Relaxed structures from a DFT study of interstitial O in amorphous In-Ga-Zn oxide (In:Ga:Zn = 1:2:1)

They can include metastable forms and reference structures, such as a clean host or a free molecule. Learned potentials proposed many of the starting structures, and made any amorphous part.

A periodic cell (Ga36In18O100Zn18, charge -2), relaxed in HSE06:
172
Lattice="12.8322 0 0 0 12.8322 0 0 0 12.8322" pbc="T T T"
Ga 2.201 12.156 0.034
Zn 7.574 1.457 0.088
Zn 2.179 2.343 0.052
O 6.798 7.983 0.119
O 11.847 9.097 0.346
O 9.489 7.046 0.388
O 8.77 10.123 0.448
O 10.631 12.393 0.616
O 5.858 10.324 0.679
O 4.566 0.131 0.776
O 12.403 6.326 0.783
O 7.729 12.475 0.752
O 4.349 8.041 0.918
Ga 10.113 2.783 0.98
O 4.317 5.282 0.958
O 6.421 2.673 1.077
O 1.528 3.702 1.128
O 1.591 7.802 1.214
O 2.92 10.771 1.188
Ga 7.359 9.351 1.349
In 12.458 0.142 1.392
O 1.662 0.64 1.403
O 11.794 2.194 1.421
Ga 4.629 11.313 1.613
Ga 9.22 11.688 1.627
O 7.276 5.477 1.702
Zn 5.088 1.594 2.027
In 5.582 6.731 1.968
Ga 2.241 9.302 2.064
Ga 11.851 9.491 2.118
Ga 0.092 3.414 2.204
Zn 3.176 4.269 2.168
Zn 8.812 6.583 2.201
Ga 7.348 3.751 2.269
O 9.014 2.966 2.449
In 0.346 6.579 2.711
O 7.359 8.034 2.701
O 10.57 10.71 2.717
O 3.693 2.552 2.862
O 0.662 9.926 2.888
O 7.623 10.586 2.924
O 8.762 0.191 2.999
Zn 2.222 1.339 3.13
O 11.577 7.957 3.097
O 12.201 4.776 3.172
O 2.091 5.412 3.386
O 4.848 11.097 3.437
O 3.248 8.745 3.508
O 12.332 12.793 3.463
O 5.943 0.778 3.729
Ga 7.262 12.243 3.743
O 0.707 2.5 3.795
O 4.862 6.139 3.84
O 9.602 6.089 3.842
O 6.518 3.689 3.889
Ga 9.312 1.6 4.041
Ga 7.624 9.169 4.171
Zn 3.039 6.908 4.319
Ga 11.22 11.523 4.269
O 10.809 2.556 4.436
Zn 10.678 4.545 4.468
Ga 10.44 7.582 4.478
O 2.4 0.287 4.745
Ga 12.185 1.385 4.653
Ga 4.405 9.543 4.655
Zn 0.588 9.333 4.823
In 1.34 4.221 4.94
O 0.979 7.391 4.891
In 4.344 12.567 4.885
Ga 5.846 5.09 4.952
O 9.169 8.829 5.006
O 10.29 0.051 5.102
Ga 6.234 2.183 5.138
O 6.141 9.08 5.25
O 8.06 1.893 5.39
O 11.812 10.328 5.484
O 7.472 11.723 5.479
O 12.631 4.995 6.024
O 3.89 7.973 5.974
O 4.131 10.785 5.998
O 5.561 3.688 6.149
O 6.683 6.333 6.061
O 11.214 7.516 6.127
O 12.715 0.885 6.336
O 5.107 1.033 6.257
O 2.035 2.728 6.319
O 9.755 4.502 6.257
O 2.825 5.299 6.304
Ga 1.727 0.904 6.379
Ga 0.034 6.789 6.495
O 1.338 9.89 6.615
Ga 5.625 7.704 6.72
In 9.136 12.305 6.674
Zn 8.382 5.756 6.921
Zn 9.812 8.839 6.903
Zn 6.745 10.572 6.881
Zn 8.859 2.854 6.971
Ga 2.916 6.947 7.218
Ga 2.803 10.701 7.266
Zn 11.3 4.52 7.396
Ga 2.771 3.891 7.503
O 2.486 12.513 7.532
O 8.689 10.457 7.615
In 12.479 10.455 7.611
O 9.3 1.141 7.911
O 1.26 7.14 7.901
Ga 5.94 3.578 7.969
O 7.791 4.181 7.965
O 8.762 7.407 7.967
O 6.299 8.925 8.004
O 10.97 11.86 7.989
Ga 5.183 0.574 8.069
O 4.516 6.802 8.133
O 6.029 11.785 8.232
In 11.611 0.927 8.363
O 6.471 1.839 8.455
O 11.548 3.006 8.543
O 4.105 3.199 8.463
O 11.772 6.043 8.513
O 11.116 9.118 8.494
O 3.338 9.974 8.877
O 0.833 1.381 8.981
O 1.671 4.336 8.964
Ga 7.592 8.259 9.186
Zn 5.213 10.361 9.245
Ga 0.409 3.07 9.412
In 9.837 10.618 9.394
O 4.098 0.527 9.546
O 5.933 4.657 9.489
In 10.371 7.241 9.453
O 0.555 11.276 9.479
In 7.978 1.111 9.636
In 2.107 12.733 9.706
Ga 5.12 6.327 9.787
In 0.491 5.941 9.877
Ga 7.775 4.47 9.975
O 8.756 2.926 10.146
Zn 3.928 3.807 10.269
O 6.579 7.261 10.326
O 8.986 8.846 10.334
O 9.061 5.798 10.362
O 11.211 1.046 10.525
Ga 2.636 9.633 10.612
O 8.807 12.202 10.572
O 12.56 3.99 10.833
In 10.653 3.092 10.871
O 6.12 10.082 10.907
O 3.955 5.614 10.957
O 11.566 7.046 11.21
O 3.868 8.405 11.198
Ga 12.768 10.737 11.182
O 10.937 10.858 11.161
O 6.593 0.687 11.301
O 0.946 9.194 11.255
O 2.934 11.331 11.273
In 4.535 0.876 11.536
O 1.415 6.621 11.532
O 2.352 0.885 11.691
Ga 10.297 12.801 11.687
O 7.092 4.62 11.806
In 7.209 11.476 11.901
O 4.1 2.879 11.955
In 7.854 6.496 11.997
Ga 5.306 8.924 12.253
Zn 10.111 9.145 12.267
O 9.46 1.714 12.46
Ga 0.258 7.764 12.502
In 3.18 6.726 12.569
O 0.402 11.779 12.626
Zn 5.471 4.111 12.665
O 10.359 4.244 12.692
Ga 10.928 5.984 12.657
